Relaxed structures from a DFT study of these cases:
- MoOCl4 adsorbed on a full inhibitor layer of aniline (bound by aniline + OH* → C6H6N* + H2O; 4.5 per nm²), less one molecule per cell, on amorphous Al2O3 with 7.2 OH per nm²
- the reaction [C6H6N]* + MoOCl4 → Cl* + [C6H6N]MoOCl3 at a full inhibitor layer of aniline (bound by aniline + OH* → C6H6N* + H2O; 4.5 per nm²), less one molecule per cell, on amorphous Al2O3 with 7.2 OH per nm²
- the reaction [C6H6N]* + MoOCl4 → Cl* + [C6H6N]MoOCl3 at a full inhibitor layer of aniline (bound by aniline + OH* → C6H6N* + H2O; 4.5 per nm²) on amorphous Al2O3 with 7.2 OH per nm²
- the reaction O-H* + MoOCl4 → O-MoOCl3* + HCl at a full inhibitor layer of aniline (bound by aniline + OH* → C6H6N* + H2O; 4.5 per nm²), less one molecule per cell, on amorphous Al2O3 with 7.2 OH per nm²
- the reaction O-H* + MoOCl4 → O-MoOCl3* + HCl at a full inhibitor layer of aniline (bound by aniline + OH* → C6H6N* + H2O; 4.5 per nm²) on amorphous Al2O3 with 7.2 OH per nm²
- MoOCl4 adsorbed on a full inhibitor layer of aniline (bound by aniline + OH* → C6H6N* + H2O; 4.5 per nm²) on amorphous Al2O3 with 7.2 OH per nm²

They can include metastable forms and reference structures, such as a clean host or a free molecule. Learned potentials proposed many of the starting structures, and made any amorphous part.

A slab (Al36C24Cl4H34MoN4O58), relaxed in r2SCAN+rVV10 with the first 52 atoms held:
161
Lattice="10.3634 0 0 -0.0736 10.699 0 0 0 30" pbc="T T F"
H 0.559 4.656 6
H 9.607 0.713 6.199
H 5.632 10.403 6.731
O 0.467 5.129 6.829
O 9.748 10.666 6.761
H 9.216 6.821 7.071
O 5.081 10.394 7.52
H 5.85 3.325 7.611
H 1.074 0.032 7.696
O 8.667 6.339 7.703
O 9.895 2.857 7.856
O 7.309 9.059 7.923
O 7.394 1.112 8.008
O 5.21 2.731 8.013
O 2.407 3.369 8.13
Al 9.449 4.684 8.081
Al 1.776 5.05 8.104
O 2.843 6.349 8.106
Al 8.641 10.293 8.097
O 1.708 0.529 8.281
Al 1.059 2.227 8.485
Al 5.694 1.061 8.626
O 7.882 4.029 8.639
O 9.609 8.793 8.656
Al 8.473 2.212 8.85
Al 5.698 9.097 8.78
Al 8.071 7.672 8.858
O 3.776 9.044 9.201
Al 3.864 3.176 9.336
O 0.419 4.942 9.326
O 9.387 0.712 9.424
Al 3.141 7.388 9.432
O 4.031 1.361 9.509
O 6.329 7.542 9.528
Al 2.936 10.63 9.5
O 5.972 10.427 9.972
Al 6.879 4.149 10.114
O 0.801 2.328 10.245
O 5.134 4.168 10.174
Al 10.305 8.272 10.16
O 1.593 7.613 10.329
O 9.011 7.104 10.36
O 7.605 2.534 10.503
O 2.728 4.054 10.619
Al 0.226 0.58 10.739
O 4.096 6.629 10.674
Al 0.954 4.024 10.781
O 1.936 10.629 10.955
O 7.274 5.504 11.122
Al 5.875 6.843 11.183
O 9.971 9.604 11.252
Al 4.009 4.947 11.604
Al 5.884 10.113 11.643
Al 8.887 5.929 11.706
O 10.039 4.525 11.938
Al 8.021 1.814 12.087
Al 2.001 7.267 12.075
O 9.744 1.31 12.234
O 6.365 8.452 12.217
O 4.39 10.536 12.523
O 6.872 0.564 12.58
O 2.49 5.653 12.564
O 5.242 5.963 12.621
O 0.276 7.424 12.624
Al 2.553 10.396 12.68
O 4.533 3.549 12.751
Al 10.101 9.124 12.888
O 2.736 8.544 13.057
O 7.675 3.117 13.202
O 2.329 1.408 13.363
O 8.596 5.919 13.502
O 0.886 10.215 13.544
Al 0.398 1.188 13.739
Al 3.517 2.587 13.837
Al 6.035 3.379 13.754
Al 9.596 4.349 13.804
Al 7.083 8.497 13.906
O 8.823 8.62 13.925
Al 5.401 0.235 14.03
Al 2.259 5.352 14.307
Al 5.163 6.149 14.326
O 0.281 2.899 14.362
Al 9.944 6.995 14.357
O 5.115 1.914 14.503
O 0.536 5.473 14.481
H 1.215 3.261 14.652
O 2.637 3.74 14.778
O 6.673 10.02 14.815
O 6.044 4.712 14.926
O 3.505 6.581 14.857
O 6.48 7.168 14.869
Al 2.843 8.304 14.917
O 9.441 0.901 15.022
O 3.979 9.867 14.957
O 0.997 7.981 15.121
O 8.665 4.134 15.384
Al 7.624 5.628 15.381
O 8.937 6.811 15.849
Al 8.052 10.677 15.778
Al 9.239 2.533 15.899
H 4.08 9.959 15.917
H 6.755 2.016 16.014
H 0.89 7.894 16.079
H 2.017 1.53 16.223
H 8.699 7.642 16.315
N 7.529 1.65 16.57
N 2.781 8.539 16.871
H 4.154 6.246 17.04
N 8.605 9.411 17.012
H 5.972 9.147 17.105
H 2.291 9.394 17.137
H 9.593 9.456 17.249
C 1.986 1.425 17.303
H 3.925 0.514 17.417
N 10.264 2.678 17.41
H 5.283 2.812 17.453
Cl 7.116 5.629 17.806
C 7.138 1.837 17.939
C 3.055 0.847 17.974
C 0.918 2.001 18.024
C 3.693 6.572 17.959
C 2.922 7.75 17.969
H 9.737 3.187 18.113
C 6.445 9.152 18.083
C 7.842 9.187 18.167
C 5.932 2.462 18.252
Cl -0.036 6.486 18.342
H 8.9 0.917 18.744
C 7.962 1.402 18.974
H 4.56 5.004 19.084
C 3.926 5.877 19.122
H 4.599 9.104 19.146
C 2.318 8.126 19.214
H 1.695 9.013 19.24
C 5.675 9.119 19.233
C 3.078 0.747 19.361
C 0.959 1.893 19.434
C 8.43 9.041 19.433
H 9.512 9.057 19.522
C 5.562 2.639 19.578
Mo 8.666 5.743 19.741
H 4.608 3.095 19.808
H 3.935 0.325 19.866
O 9.056 4.143 19.855
H 0.15 2.325 20.009
C 2.009 1.271 20.082
C 7.586 1.586 20.295
C 3.406 6.309 20.35
C 2.598 7.432 20.384
C 6.261 9.087 20.49
C 6.387 2.209 20.608
C 7.643 9.018 20.58
Cl 6.723 5.868 20.942
H 8.243 1.236 21.083
H 2.007 1.215 21.165
H 3.627 5.76 21.256
H 2.16 7.768 21.314
H 5.648 9.067 21.382
H 8.125 8.945 21.547
H 6.096 2.355 21.641
Cl 9.797 6.614 21.554

A slab (Al36C24Cl4H34MoN4O58), relaxed in r2SCAN+rVV10 with the first 52 atoms held:
161
Lattice="10.3634 0 0 -0.0736 10.699 0 0 0 30" pbc="T T F"
H 0.559 4.656 6
H 9.607 0.713 6.199
H 5.632 10.403 6.731
O 0.467 5.129 6.829
O 9.748 10.666 6.761
H 9.216 6.821 7.071
O 5.081 10.394 7.52
H 5.85 3.325 7.611
H 1.074 0.032 7.696
O 8.667 6.339 7.703
O 9.895 2.857 7.856
O 7.309 9.059 7.923
O 7.394 1.112 8.008
O 5.21 2.731 8.013
O 2.407 3.369 8.13
Al 9.449 4.684 8.081
Al 1.776 5.05 8.104
O 2.843 6.349 8.106
Al 8.641 10.293 8.097
O 1.708 0.529 8.281
Al 1.059 2.227 8.485
Al 5.694 1.061 8.626
O 7.882 4.029 8.639
O 9.609 8.793 8.656
Al 8.473 2.212 8.85
Al 5.698 9.097 8.78
Al 8.071 7.672 8.858
O 3.776 9.044 9.201
Al 3.864 3.176 9.336
O 0.419 4.942 9.326
O 9.387 0.712 9.424
Al 3.141 7.388 9.432
O 4.031 1.361 9.509
O 6.329 7.542 9.528
Al 2.936 10.63 9.5
O 5.972 10.427 9.972
Al 6.879 4.149 10.114
O 0.801 2.328 10.245
O 5.134 4.168 10.174
Al 10.305 8.272 10.16
O 1.593 7.613 10.329
O 9.011 7.104 10.36
O 7.605 2.534 10.503
O 2.728 4.054 10.619
Al 0.226 0.58 10.739
O 4.096 6.629 10.674
Al 0.954 4.024 10.781
O 1.936 10.629 10.955
O 7.274 5.504 11.122
Al 5.875 6.843 11.183
O 9.971 9.604 11.252
Al 4.009 4.947 11.604
Al 5.89 10.103 11.64
Al 8.884 5.928 11.707
O 10.046 4.54 11.936
Al 8.021 1.809 12.084
Al 2.006 7.276 12.084
O 9.74 1.297 12.24
O 6.378 8.444 12.215
O 4.394 10.52 12.515
O 6.879 0.552 12.575
O 2.491 5.657 12.565
O 5.244 5.962 12.619
O 0.288 7.441 12.65
O 4.525 3.552 12.734
Al 2.553 10.397 12.684
Al 10.1 9.137 12.891
O 2.74 8.549 13.076
O 7.666 3.116 13.186
O 2.341 1.403 13.363
O 8.614 5.926 13.508
O 0.882 10.222 13.555
Al 0.4 1.2 13.748
Al 6.031 3.387 13.723
Al 3.52 2.589 13.828
Al 9.628 4.355 13.803
Al 7.091 8.494 13.906
O 8.833 8.64 13.949
Al 5.403 0.232 14.015
O 0.314 2.92 14.286
Al 2.279 5.353 14.309
Al 5.172 6.147 14.324
Al 9.964 7.01 14.379
O 5.126 1.915 14.461
O 0.557 5.486 14.509
H 1.228 3.255 14.619
O 2.677 3.75 14.791
O 6.671 10.016 14.806
O 6.056 4.708 14.906
O 3.519 6.585 14.854
O 6.491 7.163 14.865
Al 2.87 8.31 14.942
O 3.979 9.893 14.973
O 9.459 0.933 15.071
O 1.023 7.995 15.174
O 8.685 4.128 15.367
Al 7.634 5.618 15.356
H 6.854 1.98 15.81
Al 8.057 10.66 15.762
O 8.935 6.806 15.855
H 4.121 9.987 15.927
Al 9.194 2.543 15.985
H 0.932 7.86 16.128
H 8.663 7.629 16.32
N 7.504 1.644 16.525
H 4.881 2.018 16.756
N 2.903 8.498 16.909
H 4.133 6.088 16.977
N 8.55 9.389 17.012
H 0.253 3.953 17.211
H 5.906 9.283 17.191
H 9.542 9.339 17.219
H 2.44 9.35 17.225
N 0.05 2.959 17.292
C 5.386 1.966 17.713
C 6.77 1.8 17.756
Cl 7.113 5.531 17.783
C 3.728 6.429 17.916
C 3.04 7.658 17.979
H 10.306 0.431 18.143
C 6.406 9.285 18.155
C 7.805 9.261 18.199
C 0.615 2.456 18.433
Cl 10.295 6.528 18.363
C 0.476 1.105 18.806
H 3.583 2.202 18.836
C 4.658 2.083 18.887
H 8.492 1.645 19.033
C 7.418 1.774 18.983
H 4.502 4.759 18.982
H 1.453 4.344 19.052
C 3.947 5.686 19.056
C 2.505 8.033 19.248
C 1.314 3.304 19.322
H 1.955 8.966 19.312
C 5.668 9.324 19.326
H 4.59 9.391 19.27
C 8.424 9.144 19.451
H 9.505 9.088 19.503
Mo 8.627 5.7 19.735
O 8.993 4.104 19.889
C 0.939 0.659 20.036
C 5.305 2.068 20.116
C 6.686 1.917 20.155
C 3.489 6.119 20.308
H 0.693 10.329 20.332
C 2.753 7.291 20.39
C 1.771 2.844 20.542
C 7.672 9.173 20.62
C 6.291 9.287 20.566
C 1.584 1.518 20.92
Cl 6.684 5.928 20.9
H 4.736 2.165 21.033
H 7.208 1.903 21.104
H 2.274 3.535 21.208
H 3.7 5.536 21.194
H 2.359 7.628 21.341
Cl 9.767 6.597 21.535
H 5.705 9.324 21.476
H 8.179 9.105 21.575
H 1.925 1.16 21.883

A slab (Al36C24Cl4H34MoN4O58), relaxed in r2SCAN+rVV10 with the first 52 atoms held:
161
Lattice="10.3634 0 0 -0.0736 10.699 0 0 0 30" pbc="T T F"
H 0.559 4.656 6
H 9.607 0.713 6.199
H 5.632 10.403 6.731
O 0.467 5.129 6.829
O 9.748 10.666 6.761
H 9.216 6.821 7.071
O 5.081 10.394 7.52
H 5.85 3.325 7.611
H 1.074 0.032 7.696
O 8.667 6.339 7.703
O 9.895 2.857 7.856
O 7.309 9.059 7.923
O 7.394 1.112 8.008
O 5.21 2.731 8.013
O 2.407 3.369 8.13
Al 9.449 4.684 8.081
Al 1.776 5.05 8.104
O 2.843 6.349 8.106
Al 8.641 10.293 8.097
O 1.708 0.529 8.281
Al 1.059 2.227 8.485
Al 5.694 1.061 8.626
O 7.882 4.029 8.639
O 9.609 8.793 8.656
Al 8.473 2.212 8.85
Al 5.698 9.097 8.78
Al 8.071 7.672 8.858
O 3.776 9.044 9.201
Al 3.864 3.176 9.336
O 0.419 4.942 9.326
O 9.387 0.712 9.424
Al 3.141 7.388 9.432
O 4.031 1.361 9.509
O 6.329 7.542 9.528
Al 2.936 10.63 9.5
O 5.972 10.427 9.972
Al 6.879 4.149 10.114
O 0.801 2.328 10.245
O 5.134 4.168 10.174
Al 10.305 8.272 10.16
O 1.593 7.613 10.329
O 9.011 7.104 10.36
O 7.605 2.534 10.503
O 2.728 4.054 10.619
Al 0.226 0.58 10.739
O 4.096 6.629 10.674
Al 0.954 4.024 10.781
O 1.936 10.629 10.955
O 7.274 5.504 11.122
Al 5.875 6.843 11.183
O 9.971 9.604 11.252
Al 4.009 4.947 11.604
Al 5.887 10.108 11.642
Al 8.888 5.925 11.701
O 10.038 4.52 11.935
Al 8.023 1.816 12.089
Al 2.002 7.266 12.073
O 9.745 1.308 12.234
O 6.368 8.451 12.22
O 4.392 10.539 12.517
O 6.867 0.568 12.581
O 2.495 5.657 12.571
O 5.24 5.966 12.625
O 0.284 7.43 12.626
O 4.536 3.55 12.75
Al 2.557 10.401 12.678
Al 10.103 9.126 12.889
O 2.741 8.545 13.053
O 7.681 3.119 13.206
O 2.327 1.413 13.362
O 8.599 5.924 13.486
O 0.893 10.212 13.548
Al 0.399 1.188 13.739
Al 3.518 2.592 13.837
Al 6.037 3.385 13.756
Al 9.576 4.354 13.806
Al 7.086 8.488 13.915
O 8.826 8.623 13.924
Al 5.419 0.242 14.016
Al 2.253 5.357 14.313
Al 5.161 6.149 14.333
Al 9.931 6.989 14.349
O 0.271 2.899 14.371
O 5.117 1.916 14.501
O 0.529 5.468 14.478
H 1.203 3.266 14.652
O 2.635 3.744 14.778
O 6.678 10.019 14.814
O 6.036 4.71 14.934
O 3.502 6.587 14.881
O 6.469 7.17 14.882
Al 2.839 8.311 14.899
O 3.984 9.866 14.946
O 9.442 0.894 15.014
O 1.003 7.96 15.132
O 8.658 4.134 15.396
Al 7.603 5.621 15.454
O 8.928 6.81 15.837
Al 8.06 10.668 15.78
Al 9.242 2.528 15.892
H 4.078 10 15.9
H 6.77 2.009 16.011
H 0.882 7.81 16.082
H 2.022 1.551 16.195
H 8.711 7.633 16.327
N 7.541 1.642 16.569
N 2.734 8.628 16.863
N 8.623 9.403 17.005
H 2.222 9.492 17.056
H 4.116 6.377 17.167
H 5.987 9.238 17.164
H 9.616 9.421 17.217
C 2.018 1.456 17.276
H 3.996 0.63 17.361
N 10.254 2.631 17.421
H 5.356 2.916 17.428
Cl 7.06 5.669 17.792
C 3.122 0.934 17.931
C 7.149 1.844 17.938
C 0.94 1.997 18.016
C 2.898 7.949 18.013
H 9.71 3.103 18.139
C 3.669 6.76 18.072
C 6.485 9.196 18.129
C 5.974 2.532 18.235
C 7.883 9.18 18.175
Cl 0.029 6.434 18.319
H 8.862 0.852 18.763
C 7.94 1.372 18.981
C 2.31 8.435 19.226
H 4.668 9.197 19.244
H 1.68 9.315 19.179
C 3.176 0.851 19.319
H 4.515 5.266 19.312
C 3.885 6.143 19.276
C 5.746 9.164 19.3
C 1.009 1.899 19.428
C 8.501 8.99 19.422
H 9.584 8.956 19.48
C 5.602 2.735 19.557
Mo 8.677 5.679 19.721
H 4.061 0.474 19.812
H 4.676 3.252 19.774
O 9.015 4.064 19.771
H 0.19 2.299 20.012
C 2.097 1.331 20.058
C 7.555 1.57 20.298
C 2.557 7.806 20.428
C 3.35 6.662 20.464
C 6.363 9.078 20.538
C 6.387 2.256 20.596
C 7.745 8.962 20.588
Cl 6.763 5.841 21.011
H 8.184 1.19 21.094
H 2.12 1.277 21.14
H 2.113 8.191 21.337
H 3.549 6.166 21.405
H 5.775 9.054 21.446
Cl 9.892 6.467 21.53
H 8.249 8.843 21.54
H 6.095 2.426 21.624

A slab (Al36C24H34N4O57), relaxed in r2SCAN+rVV10 with the first 52 atoms held:
155
Lattice="10.3634 0 0 -0.0736 10.699 0 0 0 30" pbc="T T F"
H 0.559 4.656 6
H 9.607 0.713 6.199
H 5.632 10.403 6.731
O 0.467 5.129 6.829
O 9.748 10.666 6.761
H 9.216 6.821 7.071
O 5.081 10.394 7.52
H 5.85 3.325 7.611
H 1.074 0.032 7.696
O 8.667 6.339 7.703
O 9.895 2.857 7.856
O 7.309 9.059 7.923
O 7.394 1.112 8.008
O 5.21 2.731 8.013
O 2.407 3.369 8.13
Al 9.449 4.684 8.081
Al 1.776 5.05 8.104
O 2.843 6.349 8.106
Al 8.641 10.293 8.097
O 1.708 0.529 8.281
Al 1.059 2.227 8.485
Al 5.694 1.061 8.626
O 7.882 4.029 8.639
O 9.609 8.793 8.656
Al 8.473 2.212 8.85
Al 5.698 9.097 8.78
Al 8.071 7.672 8.858
O 3.776 9.044 9.201
Al 3.864 3.176 9.336
O 0.419 4.942 9.326
O 9.387 0.712 9.424
Al 3.141 7.388 9.432
O 4.031 1.361 9.509
O 6.329 7.542 9.528
Al 2.936 10.63 9.5
O 5.972 10.427 9.972
Al 6.879 4.149 10.114
O 0.801 2.328 10.245
O 5.134 4.168 10.174
Al 10.305 8.272 10.16
O 1.593 7.613 10.329
O 9.011 7.104 10.36
O 7.605 2.534 10.503
O 2.728 4.054 10.619
Al 0.226 0.58 10.739
O 4.096 6.629 10.674
Al 0.954 4.024 10.781
O 1.936 10.629 10.955
O 7.274 5.504 11.122
Al 5.875 6.843 11.183
O 9.971 9.604 11.252
Al 4.009 4.947 11.604
Al 5.861 10.11 11.638
Al 8.899 5.921 11.705
O 10.063 4.531 11.952
Al 8.003 1.805 12.088
Al 1.998 7.282 12.078
O 9.723 1.304 12.223
O 6.357 8.459 12.22
O 4.373 10.563 12.509
O 6.859 0.545 12.581
O 2.491 5.661 12.566
O 5.244 5.959 12.617
O 0.28 7.414 12.64
Al 2.537 10.404 12.678
O 4.48 3.581 12.781
Al 10.104 9.12 12.897
O 2.729 8.555 13.066
O 7.604 3.111 13.167
O 2.313 1.418 13.348
O 8.622 5.897 13.506
O 0.877 10.231 13.538
Al 6.004 3.383 13.746
Al 0.344 1.201 13.758
Al 3.52 2.54 13.809
Al 9.699 4.312 13.832
Al 7.095 8.543 13.906
O 8.838 8.57 13.937
Al 5.42 0.234 14.019
Al 2.262 5.422 14.301
Al 5.161 6.186 14.318
O 0.224 2.861 14.405
Al 9.951 7.009 14.417
O 5.099 1.919 14.486
O 0.558 5.487 14.518
O 2.619 3.743 14.792
O 6.52 7.163 14.815
O 6.692 10.039 14.828
H 1.677 3.368 14.884
O 6.035 4.733 14.905
O 3.516 6.59 14.854
Al 2.853 8.349 14.948
O 4.077 9.845 14.929
O 9.41 0.831 15.03
Al 7.663 5.618 15.114
O 0.994 7.982 15.144
O 8.647 4.134 15.354
Al 9.294 2.526 15.838
Al 8.094 0.007 15.859
H 6.784 2.083 15.918
O 8.893 6.723 15.919
H 4.309 9.778 15.872
H 1.901 1.514 16.036
H 0.893 8.03 16.106
H 8.594 7.561 16.322
N 7.503 1.711 16.535
N 2.91 8.628 16.824
H 4.083 0.915 16.973
C 2.047 1.554 17.111
H 5.77 3.629 17.14
H 3.237 5.975 17.077
N 8.484 9.42 17.073
H 2.724 9.595 17.085
H 9.459 9.341 17.344
N 10.201 2.539 17.431
C 3.274 1.182 17.647
H 5.923 10.029 17.576
C 2.624 6.423 17.847
C 2.413 7.815 17.835
C 1.008 2.036 17.934
C 7.12 2.116 17.851
C 6.216 3.168 18.016
C 7.647 8.814 18.028
H 9.64 2.916 18.187
C 6.307 9.198 18.163
H 2.291 4.556 18.832
H 9.157 7.461 18.75
C 8.123 7.779 18.844
H 8.375 0.696 18.865
C 2.113 5.626 18.861
C 1.684 8.366 18.91
H 1.531 9.443 18.944
C 3.5 1.188 19.017
C 7.677 1.516 18.982
C 5.475 8.57 19.078
H 4.446 8.894 19.17
C 1.247 2.009 19.327
C 5.876 3.616 19.285
H 4.465 0.908 19.421
H 5.169 4.431 19.389
C 7.285 7.154 19.756
C 2.458 1.588 19.85
C 1.394 6.185 19.914
C 5.955 7.54 19.879
C 1.199 7.563 19.933
H 0.458 2.35 19.991
C 7.333 1.97 20.249
C 6.439 3.024 20.41
H 7.679 6.349 20.368
H 5.298 7.051 20.587
H 1.005 5.56 20.708
H 0.651 8.022 20.749
H 2.599 1.593 20.925
H 7.767 1.488 21.117
H 6.173 3.37 21.401

A slab (Al36C24H34N4O57), relaxed in r2SCAN+rVV10 with the first 52 atoms held:
155
Lattice="10.3634 0 0 -0.0736 10.699 0 0 0 30" pbc="T T F"
H 0.559 4.656 6
H 9.607 0.713 6.199
H 5.632 10.403 6.731
O 0.467 5.129 6.829
O 9.748 10.666 6.761
H 9.216 6.821 7.071
O 5.081 10.394 7.52
H 5.85 3.325 7.611
H 1.074 0.032 7.696
O 8.667 6.339 7.703
O 9.895 2.857 7.856
O 7.309 9.059 7.923
O 7.394 1.112 8.008
O 5.21 2.731 8.013
O 2.407 3.369 8.13
Al 9.449 4.684 8.081
Al 1.776 5.05 8.104
O 2.843 6.349 8.106
Al 8.641 10.293 8.097
O 1.708 0.529 8.281
Al 1.059 2.227 8.485
Al 5.694 1.061 8.626
O 7.882 4.029 8.639
O 9.609 8.793 8.656
Al 8.473 2.212 8.85
Al 5.698 9.097 8.78
Al 8.071 7.672 8.858
O 3.776 9.044 9.201
Al 3.864 3.176 9.336
O 0.419 4.942 9.326
O 9.387 0.712 9.424
Al 3.141 7.388 9.432
O 4.031 1.361 9.509
O 6.329 7.542 9.528
Al 2.936 10.63 9.5
O 5.972 10.427 9.972
Al 6.879 4.149 10.114
O 0.801 2.328 10.245
O 5.134 4.168 10.174
Al 10.305 8.272 10.16
O 1.593 7.613 10.329
O 9.011 7.104 10.36
O 7.605 2.534 10.503
O 2.728 4.054 10.619
Al 0.226 0.58 10.739
O 4.096 6.629 10.674
Al 0.954 4.024 10.781
O 1.936 10.629 10.955
O 7.274 5.504 11.122
Al 5.875 6.843 11.183
O 9.971 9.604 11.252
Al 4.009 4.947 11.604
Al 5.88 10.111 11.637
Al 8.889 5.925 11.699
O 10.066 4.558 11.946
Al 7.997 1.807 12.091
Al 2.01 7.287 12.087
O 9.711 1.293 12.204
O 6.367 8.454 12.208
O 4.386 10.547 12.49
O 6.87 0.536 12.598
O 2.481 5.652 12.562
O 5.244 5.96 12.617
O 0.307 7.457 12.686
Al 2.55 10.402 12.715
O 4.463 3.598 12.794
Al 10.095 9.151 12.899
O 2.772 8.535 13.085
O 7.581 3.112 13.163
O 2.291 1.446 13.3
O 8.635 5.933 13.502
O 0.882 10.24 13.546
Al 0.343 1.218 13.725
Al 5.99 3.39 13.748
Al 3.492 2.551 13.802
Al 9.716 4.359 13.82
Al 7.086 8.545 13.89
Al 5.362 0.252 14.016
O 8.829 8.613 13.95
O 0.195 2.883 14.32
Al 2.267 5.4 14.297
Al 5.155 6.171 14.32
Al 9.984 7.056 14.443
O 5.075 1.934 14.486
O 0.569 5.523 14.537
O 2.59 3.719 14.819
O 6.513 7.166 14.797
O 6.592 10.01 14.842
H 1.648 3.347 14.902
O 6.047 4.736 14.907
O 3.511 6.548 14.857
O 3.755 10.105 14.869
O 9.375 0.838 14.976
Al 2.903 8.359 14.964
Al 7.668 5.644 15.097
O 1.043 8.033 15.225
O 8.661 4.167 15.342
Al 8.053 0.013 15.807
Al 9.271 2.533 15.78
H 3.651 10.459 15.77
H 6.756 2.095 15.921
O 8.894 6.758 15.917
H 0.944 8.038 16.186
H 8.628 7.601 16.334
N 7.506 1.724 16.501
N 3.239 8.325 16.814
N 8.615 9.474 17.005
H 6.141 8.466 17.097
H 4.853 10.496 17.143
N 0.076 2.431 17.185
H 5.91 3.744 17.151
H 2.919 7.431 17.182
H 9.591 9.663 17.221
H 0.542 1.543 17.331
H 9.558 4.933 17.493
C 7.222 2.181 17.829
C 3.232 9.245 17.86
C 4.087 10.364 17.903
C 6.387 3.286 18.011
C 0.647 3.412 17.971
C 0.095 4.703 18.044
C 6.693 8.376 18.026
C 7.996 8.877 18.12
H 2.239 2.163 18.697
C 1.803 3.156 18.727
H 8.47 0.735 18.81
C 0.692 5.684 18.822
C 7.819 1.588 18.939
H 0.207 6.655 18.877
C 4.186 0.511 19.007
H 4.88 1.343 19.018
H 5.077 7.399 19.023
H 1.735 8.185 18.973
C 2.394 9.046 18.976
C 6.097 7.758 19.117
C 6.165 3.796 19.284
C 8.684 8.725 19.331
H 5.525 4.662 19.402
H 9.693 9.121 19.42
C 2.387 4.141 19.505
C 1.847 5.424 19.557
C 3.369 0.279 20.104
H 3.272 3.896 20.083
C 2.435 9.885 20.077
C 7.581 2.095 20.209
H 2.298 6.189 20.178
C 6.787 7.604 20.313
C 6.76 3.203 20.39
C 8.086 8.091 20.41
H 1.791 9.679 20.925
H 3.405 0.936 20.964
H 8.048 1.619 21.062
H 6.32 7.116 21.159
H 8.64 7.98 21.335
H 6.591 3.602 21.383

A slab (Al36C24Cl3H33MoN4O58), relaxed in r2SCAN+rVV10 with the first 52 atoms held:
159
Lattice="10.3634 0 0 -0.0736 10.699 0 0 0 30" pbc="T T F"
H 0.559 4.656 6
H 9.607 0.713 6.199
H 5.632 10.403 6.731
O 0.467 5.129 6.829
O 9.748 10.666 6.761
H 9.216 6.821 7.071
O 5.081 10.394 7.52
H 5.85 3.325 7.611
H 1.074 0.032 7.696
O 8.667 6.339 7.703
O 9.895 2.857 7.856
O 7.309 9.059 7.923
O 7.394 1.112 8.008
O 5.21 2.731 8.013
O 2.407 3.369 8.13
Al 9.449 4.684 8.081
Al 1.776 5.05 8.104
O 2.843 6.349 8.106
Al 8.641 10.293 8.097
O 1.708 0.529 8.281
Al 1.059 2.227 8.485
Al 5.694 1.061 8.626
O 7.882 4.029 8.639
O 9.609 8.793 8.656
Al 8.473 2.212 8.85
Al 5.698 9.097 8.78
Al 8.071 7.672 8.858
O 3.776 9.044 9.201
Al 3.864 3.176 9.336
O 0.419 4.942 9.326
O 9.387 0.712 9.424
Al 3.141 7.388 9.432
O 4.031 1.361 9.509
O 6.329 7.542 9.528
Al 2.936 10.63 9.5
O 5.972 10.427 9.972
Al 6.879 4.149 10.114
O 0.801 2.328 10.245
O 5.134 4.168 10.174
Al 10.305 8.272 10.16
O 1.593 7.613 10.329
O 9.011 7.104 10.36
O 7.605 2.534 10.503
O 2.728 4.054 10.619
Al 0.226 0.58 10.739
O 4.096 6.629 10.674
Al 0.954 4.024 10.781
O 1.936 10.629 10.955
O 7.274 5.504 11.122
Al 5.875 6.843 11.183
O 9.971 9.604 11.252
Al 4.009 4.947 11.604
Al 8.905 5.928 11.712
Al 5.893 10.128 11.661
O 10.062 4.528 11.963
Al 8.055 1.821 12.089
Al 2.027 7.304 12.064
O 9.765 1.286 12.241
O 6.398 8.461 12.216
O 2.481 5.652 12.522
O 6.938 0.552 12.597
O 4.454 10.607 12.611
O 4.5 3.581 12.744
O 5.212 5.988 12.662
O 0.285 7.398 12.664
Al 2.593 10.317 12.676
O 2.835 8.589 12.797
Al 10.085 9.099 12.873
O 7.707 3.175 13.159
O 2.318 1.331 13.348
O 8.613 5.892 13.524
O 0.868 10.133 13.637
Al 3.582 2.447 13.741
Al 6.057 3.453 13.689
Al 0.367 1.145 13.786
Al 9.619 4.272 13.822
Al 7.096 8.51 13.908
O 8.85 8.544 13.959
Al 5.529 0.311 14.065
Al 2.214 5.239 14.175
O 5.241 2.008 14.415
O 0.195 2.832 14.422
Al 5.085 6.178 14.38
Al 9.982 7.015 14.431
O 0.547 5.465 14.545
H 1.605 3.2 14.724
O 2.557 3.591 14.65
O 6.476 7.163 14.846
H 1.284 8.839 14.751
O 6.058 4.747 14.9
O 6.717 9.993 14.856
O 9.367 0.825 15.017
Al 7.657 5.641 15.127
O 3.392 6.237 15.063
O 1.098 7.996 15.229
O 4.12 10.456 15.267
O 8.657 4.14 15.415
Al 9.282 2.507 15.855
O 8.911 6.723 15.931
Al 8.034 10.657 15.896
H 6.794 2.049 15.964
Al 2.362 7.207 16.231
H 8.721 7.579 16.371
N 7.509 1.677 16.589
H 0.463 6.018 16.943
Cl 3.719 2.173 17.026
N 8.817 9.441 17.037
H 9.824 9.59 17.05
Mo 3.926 10.662 17.049
H 6.345 3.997 17.13
Cl 4.122 8.048 17.177
H 1.685 4.026 17.34
N 1.261 6.425 17.424
N 10.132 2.171 17.486
H 6.586 8.153 17.453
H 9.567 1.416 17.869
C 7.175 2.174 17.895
C 6.612 3.446 18.024
Cl 1.901 10.239 18.047
O 5.301 10.559 17.998
C 1.648 3.49 18.279
C 8.39 8.932 18.279
C 7.157 8.285 18.364
C 0.641 2.512 18.464
H 9.565 5.249 18.536
C 1.016 6.391 18.781
H 7.846 0.44 18.978
C 7.46 1.449 19.05
H 3.273 4.581 19.131
C 2.518 3.826 19.31
C 6.369 3.988 19.278
C 10.248 5.692 19.256
H 5.942 4.981 19.355
H 2.728 7.552 19.397
C 9.155 9.056 19.446
H 10.134 9.518 19.399
H 5.685 7.379 19.626
C 6.664 7.845 19.584
C 0.572 1.888 19.74
C 1.863 6.993 19.727
H 10.166 1.143 19.913
C 7.217 1.995 20.303
C 6.678 3.269 20.427
C 2.43 3.209 20.541
C 10.014 5.549 20.61
C 1.44 2.237 20.747
C 7.409 8.008 20.745
C 8.664 8.602 20.661
H 9.147 4.986 20.936
C 1.613 6.846 21.082
H 7.446 1.407 21.184
H 3.11 3.477 21.339
H 6.491 3.695 21.406
C 0.522 6.11 21.539
H 9.277 8.707 21.548
H 1.356 1.749 21.711
H 7.027 7.664 21.698
H 2.29 7.306 21.794
H 0.347 5.989 22.601
